Relaxed surfaces of CaGe2O5 (P-1)

Miller indices refer to the conventional cell with roughly a = 6.9 Å, b = 5.4 Å, c = 5.5 Å, alpha = 106.8°, beta = 104.8°, gamma = 102.1°. A slab's termination, or an adsorbate's site, needn't be the most stable one. Unless it was free, the lattice is the bulk crystal's, which may come from another functional.

A (011) slab (8 Ca, 16 Ge and 40 O atoms), relaxed in r2SCAN:
64
Lattice="6.8813 0 0 0.3331 8.7884 0 0 0 26.3668" pbc="T T F"
O 1.684 0.602 7.664
O 5.422 8.235 7.651
O 0.756 6.147 8.059
O 4.136 2.477 8.187
Ca 6.316 1.326 8.425
O 6.268 3.789 8.383
O 2.846 4.878 8.38
Ca 2.972 7.335 8.474
Ge 6.245 7.101 8.62
Ge 2.67 1.589 8.665
Ge 4.501 4.179 8.833
Ge 1.061 4.509 8.838
O 4.982 5.979 9.216
O 1.515 2.771 9.36
O 3.264 0.433 9.863
O 7.06 8.061 9.882
O 4.242 3.88 10.602
O 0.735 4.959 10.584
O 6.044 1.67 10.895
O 2.91 6.911 11.018
Ca 5.134 5.839 11.643
Ge 3.334 8.717 11.633
Ge 6.778 8.72 11.615
O 1.282 0.548 11.692
Ge 4.84 2.638 11.713
Ge 1.605 6.009 11.738
O 5.056 8.109 11.717
Ca 1.289 2.825 11.752
O 3.462 1.73 12.27
O 0.332 7.002 12.4
O 5.704 3.634 12.872
O 2.211 4.813 12.853
O 6.105 0.601 13.495
O 3.05 8.211 13.513
O 4.929 6.021 13.967
O 1.466 2.505 14.097
Ca 3.639 1.41 14.615
O 0.205 4.914 14.65
Ge 3.656 7.015 14.629
Ge 0.089 1.597 14.654
O 3.646 3.687 14.675
Ge 1.927 4.306 14.733
Ca 7.008 7.185 14.724
Ge 5.365 4.303 14.752
O 2.352 6.112 15.348
O 5.766 2.565 15.471
O 0.686 0.355 15.765
O 4.526 8.065 15.783
O 1.664 3.802 16.504
O 5.082 4.963 16.485
O 3.413 1.464 17.007
O 0.279 7.044 17.151
Ge 0.427 0.056 17.533
Ge 4.2 8.515 17.529
Ge 2.259 2.646 17.702
Ge 5.898 5.923 17.746
Ca 5.493 2.909 17.941
Ca 2.29 5.689 17.893
O 5.541 0.446 17.984
O 2.415 8.145 17.987
O 0.792 1.758 18.18
O 4.506 6.877 18.308
O 3.244 3.633 18.702
O 6.721 4.788 18.715

A (1-10) slab (6 Ca, 12 Ge and 30 O atoms), relaxed in r2SCAN with the first 19 atoms held:
48
Lattice="5.5364 0 0 2.1688 7.0713 0 0 0 29.2699" pbc="T T F"
Ca 5.714 0.67 12.153
O 5.997 4.534 12.474
O 3.4 5.494 12.548
O 1.682 2.367 12.99
O 4.538 2.496 13.14
O 5.647 7.048 13.1
Ge 3.116 1.614 13.648
Ge 5.961 3.486 13.97
Ge 3.27 5.357 14.292
O 1.848 4.476 14.8
O 2.907 6.994 14.84
O 4.704 4.604 14.951
O 2.986 1.478 15.393
O 5.925 2.437 15.466
Ca 6.208 6.302 15.788
Ge 1.327 1.112 16.292
Ca 4.152 2.993 16.795
O 4.434 6.858 17.117
O 5.205 0.746 17.191
O 4.726 3.359 7.704
Ca 3.896 5.36 7.765
O 3.182 0.068 8.341
O 0.63 0.368 8.431
O 1.82 4.929 8.531
Ge 6.886 6.513 8.992
Ge 2.017 1.081 9.437
Ge 4.836 3.07 9.364
O 3.333 2.237 9.949
O 0.73 2.329 10.131
O 4.511 4.655 10.184
O 6.679 6.378 10.749
O 1.923 0.093 10.878
Ca 2.204 4.067 11.001
Ge 5.065 5.832 11.664
O 1.933 2.356 17.642
O 5.732 4.794 17.761
O 3.065 4.839 17.877
Ge 1.635 3.95 18.296
Ge 4.374 5.912 18.703
Ge 4.986 0.651 18.923
O 4.586 2.374 19.193
O 5.693 7.006 19.547
O 0.933 0.026 19.609
O 1.494 3.627 20.025
O 4.405 4.882 20.285
Ge 5.288 3.413 20.516
Ca 2.162 1.504 20.783
O 5.544 2.279 21.757

A (01-1) slab (6 Ca, 12 Ge and 30 O atoms), relaxed in r2SCAN with the first 19 atoms held:
48
Lattice="6.5381 0 0 -2.7067 6.3266 0 0 0 28.178" pbc="T T F"
O 5.774 1.729 11.904
O 3.278 2.869 11.88
O 1.71 0.641 12.085
Ge 6.442 0.14 12.511
Ge 5.089 3.303 12.511
O 1.929 5.966 12.937
O 0.361 3.737 13.142
O 4.403 4.878 13.118
Ca 2.345 1.894 14.014
Ge 1.112 4.988 14.134
O 4.589 2.629 14.24
O 0.233 0.759 14.328
O 0.041 5.987 15.088
O 2.223 4.118 15.177
Ge 5.7 1.759 15.282
Ca -2.071 4.853 15.402
O 2.409 1.869 16.298
O -0.087 3.009 16.274
O 4.883 0.781 16.479
O 2.309 1.764 7.407
O 4.794 0.595 7.684
Ge 3.2 0.248 8.158
Ge 2.138 3.212 8.318
O 0.998 4.51 8.368
O -1.194 5.998 8.582
O 3.81 3.576 8.846
Ca 5.727 1.623 9.444
Ge -1.946 4.903 9.702
O 1.433 2.517 9.903
O 3.587 0.597 10.003
O 3.43 5.828 10.655
O -0.903 4.008 10.787
Ge 2.534 1.617 10.938
Ca 1.297 4.725 10.99
Ge 1.592 3.405 16.844
Ge 3.101 0.254 16.956
O -1.324 5.929 17.353
O 1.219 5.025 17.52
O 3.724 3.621 18.016
O 1.284 2.67 18.501
Ca -0.777 1.834 18.557
O 3.487 0.915 18.802
Ge -1.945 5.069 18.826
Ge 2.861 2.503 19.258
O 3.42 6.138 19.494
O -0.744 4.222 19.697
Ca 1.368 5.014 19.88
O 2.752 3.283 20.734

A (010) slab (6 Ca, 12 Ge and 30 O atoms), relaxed in r2SCAN:
48
Lattice="5.5364 0 0 -1.8052 6.6403 0 0 0 31.0586" pbc="T T F"
O 1.582 1.893 7.862
Ca 2.227 0.031 8.889
Ge 1.311 3.107 9.022
O -0.08 4.258 9.014
O 2.593 4.284 9.302
O -1.431 6.22 10.08
Ge 4.118 4.305 10.321
O 1.109 2.041 10.482
O 4.064 2.437 10.631
Ge 5.16 1.017 10.837
O 3.43 0.12 10.984
O -0.08 4.521 11.76
O 2.89 4.375 11.988
Ge 1.438 5.349 12.038
Ca 2.457 1.992 12.262
O 0.107 0.738 12.579
O 1.145 6.103 13.628
Ca -1.173 5.056 13.767
Ge -0.215 1.591 14.099
O 3.896 2.595 14.065
O 1.197 2.599 14.23
O 5.163 0.268 15.216
O 2.669 4.482 15.254
Ge 2.593 2.679 15.529
Ge 1.691 5.999 15.529
O 2.518 0.876 15.804
O 0.024 5.089 15.843
O 3.99 2.759 16.828
O 1.291 2.762 16.994
Ge -0.135 3.767 16.959
Ca 0.824 0.301 17.292
O 2.237 5.895 17.43
O -0.456 4.619 18.479
Ca 2.73 3.365 18.796
Ge 3.749 0.008 19.021
O 2.296 0.983 19.07
O 5.267 0.837 19.299
O 1.757 5.237 20.074
Ge 0.026 4.34 20.221
O 1.122 2.92 20.428
O 4.078 3.317 20.576
Ge 1.069 1.052 20.738
O -0.723 5.777 20.979
O 2.594 1.073 21.756
O -0.269 1.1 22.044
Ge 3.876 2.25 22.037
Ca 2.96 5.326 22.169
O 3.605 3.464 23.197

A (001) slab (6 Ca, 12 Ge and 30 O atoms), relaxed in r2SCAN:
48
Lattice="5.4217 0 0 1.4206 6.7331 0 0 0 31.3814" pbc="T T F"
O 2.602 1.838 7.947
Ge 2.194 0.655 9.099
Ca 2.936 3.767 9.052
O 2.207 6.265 9.07
O 4.794 6.13 9.526
O 1.022 4.228 10.168
Ge 6.394 6.143 10.446
O 1.916 1.823 10.473
O 4.818 1.275 10.797
Ge 5.827 2.75 10.971
O 4.066 3.567 11.232
O 2.431 5.992 11.833
O 5.308 6.002 12.145
Ge 3.852 5.029 12.193
Ca 3.112 1.57 12.344
O 1.019 3.002 12.666
O 3.519 4.485 13.844
Ca 1.374 5.632 13.962
O 4.584 1.348 14.151
Ge 0.607 2.322 14.24
O 1.906 1.176 14.5
O 5.833 3.71 15.262
O 5.034 6.122 15.402
Ge 3.434 1.186 15.691
Ge 4.144 4.552 15.691
O 3.255 2.983 15.979
O 2.455 5.395 16.12
O 4.962 1.196 16.882
Ge 0.839 0.05 17.141
O 2.284 1.024 17.23
Ca 1.492 3.473 17.419
O 4.769 4.62 17.537
O 1.848 6.103 18.715
Ca 3.756 0.802 19.038
O 2.98 3.102 19.236
Ge 4.437 4.076 19.188
O 5.858 3.113 19.549
O 4.222 5.537 20.15
Ge 2.462 6.355 20.411
O 2.05 1.097 20.584
O 4.952 0.548 20.909
Ge 1.894 2.962 20.935
O 1.845 4.877 21.214
O 3.494 2.975 21.856
Ge 4.674 1.717 22.282
O 0.66 2.84 22.312
Ca 5.353 5.338 22.33
O 4.265 0.534 23.435

A (101) slab (8 Ca, 16 Ge and 40 O atoms), relaxed in r2SCAN with the first 27 atoms held:
64
Lattice="5.4217 0 0 -0.1748 9.8976 0 0 0 29.3725" pbc="T T F"
O 1.19 3.783 12.122
Ge 0.576 7.486 12.537
O 3.938 3.822 12.564
O 0.403 9.217 12.716
Ge 4.319 0.299 12.8
O 2.638 1.278 12.884
O 4.525 6.673 13.035
Ge 2.465 3.009 13.063
O 1.851 6.712 13.478
O 3.302 9.003 13.898
Ca 0.031 4.645 14.193
O 5.044 1.281 14.284
Ge 3.434 7.287 14.493
O 1.999 3.394 14.703
Ca 1.589 0.031 14.794
O 3.565 5.57 15.088
O 5.016 7.862 15.509
Ge 4.577 1.667 15.924
O 2.343 7.9 15.951
O 4.405 3.398 16.103
Ge 2.723 4.377 16.187
O 1.042 5.356 16.271
O 3.104 0.854 16.422
Ge 0.87 7.087 16.45
O 0.431 0.892 16.865
O 1.882 3.184 17.286
Ca 3.858 8.723 17.58
O 2.711 2.994 7.519
Ca 4.397 1.572 8.156
O 2.869 9.769 8.765
Ge 2.113 3.486 9.015
O 1.768 5.286 9.185
O 4.376 7.15 9.238
O 0.11 9.774 9.158
O 0.585 2.732 9.549
Ge 4.116 8.941 9.618
Ge 0.285 6.112 9.708
O 3.291 2.748 10.183
O 4.753 4.895 10.481
Ca 1.758 0.553 10.628
O 1.131 7.117 10.915
Ge 4.972 3.147 11.077
O 3.534 9.073 11.32
Ca 2.963 5.781 11.49
O 5.159 1.469 11.659
O 3.544 5.324 17.642
Ge 2.067 1.513 17.952
O 0.336 7.44 18.085
Ca -0.04 3.947 18.162
O 2.06 9.728 18.677
O 3.713 2.074 18.754
Ge 3.037 5.83 19.219
O 2.78 7.528 19.28
Ge 1.074 8.421 19.43
O 0.969 2.106 19.456
O 1.537 5.002 19.62
O 4.983 9.471 19.582
Ge 4.837 1.281 19.927
O 4.292 5.142 20.283
O 0.629 7.433 20.88
Ge 0.479 5.689 20.987
Ca 2.407 3.102 21.161
O 4.216 1.798 21.418
O 1.033 4.677 22.204

A (10-1) slab (6 Ca, 12 Ge and 30 O atoms), relaxed in r2SCAN with the first 20 atoms held:
48
Lattice="5.4217 0 0 -2.4057 6.9942 0 0 0 29.0474" pbc="T T F"
O -1.246 4.957 11.864
O 1.653 3.758 11.951
O 4.059 2.403 12.303
O 2.119 0.225 12.421
O 2.462 6.801 12.569
Ge 3.592 0.91 13.085
Ge -1.378 5.96 13.378
Ge 1.48 4.016 13.672
O 0.205 5.12 14.188
O 2.953 4.701 14.336
O 1.014 2.523 14.453
O 3.42 1.168 14.805
O -1.509 6.964 14.893
Ca -0.954 3.328 15.538
Ge 1.738 1.33 15.775
Ca 2.025 6.327 16.012
O 0.057 1.493 16.744
O 2.58 2.691 16.657
O 2.463 0.137 17.096
O 3.54 4.954 17.214
O 3.394 2.149 7.532
O -1.191 4.851 7.61
O 0.769 2.591 7.664
Ge -0.787 3.214 8.164
O 1.555 6.598 8.422
Ge 2.034 1.692 8.522
Ge 3.084 5.88 8.527
O 1.27 0.158 9.124
O 2.599 4.746 9.809
O -0.551 3.318 9.931
O 2.479 2.121 10.171
Ca 0.552 5.611 10.418
Ge 3.315 3.6 11.03
Ca 0.592 1.625 11.316
O 0.9 4.528 17.417
Ge -0.404 5.64 17.863
Ge 2.483 3.673 18.201
Ge -0.145 1.762 18.46
O 4.059 2.896 19.009
O 4.646 0.245 19.08
O 1.334 2.413 19.192
O -0.623 5.887 19.55
O 2.423 4.61 19.807
Ca 2.626 0.812 20.481
Ge 2.78 6.266 20.538
Ca 0.385 4.27 20.684
O 0.746 0.35 21.451
O 1.315 6.105 21.511

A (21-1) slab (8 Ca, 16 Ge and 40 O atoms), relaxed in r2SCAN with the first 28 atoms held:
64
Lattice="6.5381 0 0 -2.5145 10.6673 0 0 0 24.9704" pbc="T T F"
O 0.763 9.194 10.467
O 5.588 0.059 10.758
Ge 4.477 1.411 10.884
Ca -0.169 6.883 10.873
O 5.294 2.951 11.011
Ge 0.562 3.586 11.182
Ge 2.574 8.92 11.182
O 2.369 4.221 11.353
Ca 1.294 0.29 11.492
Ge 3.186 5.761 11.48
O 2.075 7.113 11.606
O 4.385 8.646 11.897
O -0.105 4.987 12.147
O 3.406 1.191 12.248
O 0.892 2.44 12.722
O 1.888 9.312 12.823
O 3.936 5.653 13.073
O -0.291 7.186 13.364
Ca 3.004 3.342 13.479
Ge -1.402 8.538 13.49
O -0.585 10.078 13.617
Ge 3.735 0.046 13.788
Ge -0.791 5.379 13.788
O 5.542 0.68 13.959
Ge -0.179 2.221 14.086
Ca 1.952 7.416 14.098
O 5.248 3.573 14.212
O 1.02 5.105 14.504
O 1.233 9.478 7.53
O 3.737 5.499 7.833
O 0.007 1.957 7.861
O 2.459 3.296 7.997
Ca 3.001 10.577 8.288
Ge 1.57 1.798 8.647
Ca 4.977 3.497 8.59
Ge 1.987 4.911 8.558
O -0.951 7.712 8.622
Ge 0.096 9.212 8.746
Ge 3.843 7.033 8.844
O -1.058 10.627 8.814
O 1.906 6.585 8.998
O 3.787 1.475 9.256
O 0.435 4.516 9.478
O 3.32 8.602 9.508
O 1.284 2.145 10.335
O 4.378 6 10.256
O 3.014 1.487 14.636
O 3.944 8.299 14.715
O 5.002 5.697 15.462
O 1.348 9.784 15.492
O 0.511 2.157 15.714
O -0.123 7.714 15.972
Ge 4.478 7.266 16.127
O 2.841 3.672 16.157
Ge 1.687 5.087 16.225
Ge 2.727 1.833 16.324
O 2.734 6.587 16.349
Ca 5.859 0.134 16.381
Ge -0.204 9.388 16.412
Ca 5.321 3.722 16.682
O 1.839 0.336 16.973
O 4.291 1.675 17.11
O -1.954 8.8 17.137
O 0.55 4.821 17.441

A (2-21) slab (10 Ca, 20 Ge and 50 O atoms), relaxed in r2SCAN with the first 28 atoms held:
80
Lattice="7.8322 0 0 1.9912 10.6507 0 0 0 25.7579" pbc="T T F"
O 5.887 6.138 11.322
O 9.484 10.149 11.349
O 8.307 5.177 11.552
Ge 5.422 2.745 11.698
O 3.405 5.76 11.711
Ca 7.003 9.991 11.711
O 4.125 1.584 11.868
Ge 2.109 4.599 11.881
Ca 2.519 8.004 11.868
O 7.056 2.167 12.027
O 7.87 7.845 12.23
O 1.644 1.205 12.257
Ge 7.876 0.596 12.879
O 5.237 4.02 12.88
Ge 4.956 5.921 12.879
O 4.674 7.823 12.878
O 2.042 3.997 13.527
O 8.268 10.637 13.501
O 2.855 9.676 13.73
Ca 7.392 3.839 13.89
Ge 7.802 7.243 13.877
O 5.786 10.258 13.89
Ca 2.909 1.852 14.047
O 6.506 6.083 14.047
Ge 4.489 9.098 14.059
O 1.604 6.665 14.206
O 0.427 1.693 14.409
O 4.024 5.704 14.436
O 0.731 3.899 7.294
O 1.673 6.873 7.394
Ca 4.656 0.89 7.49
O 4.91 3.232 7.643
O 5.532 9.698 7.659
Ge 1.221 5.286 8.106
O 1.881 9.643 8.4
Ca 7.048 3.101 8.733
O 2.936 4.95 8.748
Ge 2.154 7.958 8.667
Ge 3.774 3.36 8.987
O 3.294 1.686 9.075
O 7.52 5.606 9.114
O 3.864 7.876 9.209
Ge 5.245 9.104 9.209
O 6.017 0.936 9.284
Ca 5.033 5.919 9.345
O 0.853 1.438 9.625
Ge 7.501 0.185 9.708
O 6.611 8.177 9.863
O 9.195 7.359 10.104
O 5.193 3.647 10.153
O 4.837 10.191 10.552
Ge 2.414 1.389 10.657
O 2.459 3.304 10.724
Ge 7.536 6.675 10.727
Ge 2.375 5.167 15.031
O 7.452 8.539 15.034
Ge 7.497 10.453 15.101
O 5.074 1.651 15.206
O 4.718 8.195 15.604
O 8.548 4.484 15.654
O 3.3 3.665 15.895
Ge 0.419 1.007 16.05
O 9.058 10.405 16.133
Ca 4.878 5.923 16.413
O 1.903 0.256 16.474
Ge 4.666 2.738 16.549
O 6.047 3.966 16.549
O 2.391 6.236 16.644
O 6.617 10.156 16.682
Ge 6.137 8.482 16.771
O 6.975 6.892 17.01
Ca 2.863 8.742 17.025
Ge 7.757 3.884 17.091
O 8.03 2.199 17.358
Ge 8.69 6.556 17.652
O 4.379 2.144 18.099
O 5.001 8.61 18.115
Ca 3.263 0.302 18.268
O 8.238 4.969 18.364
O 9.18 7.943 18.464
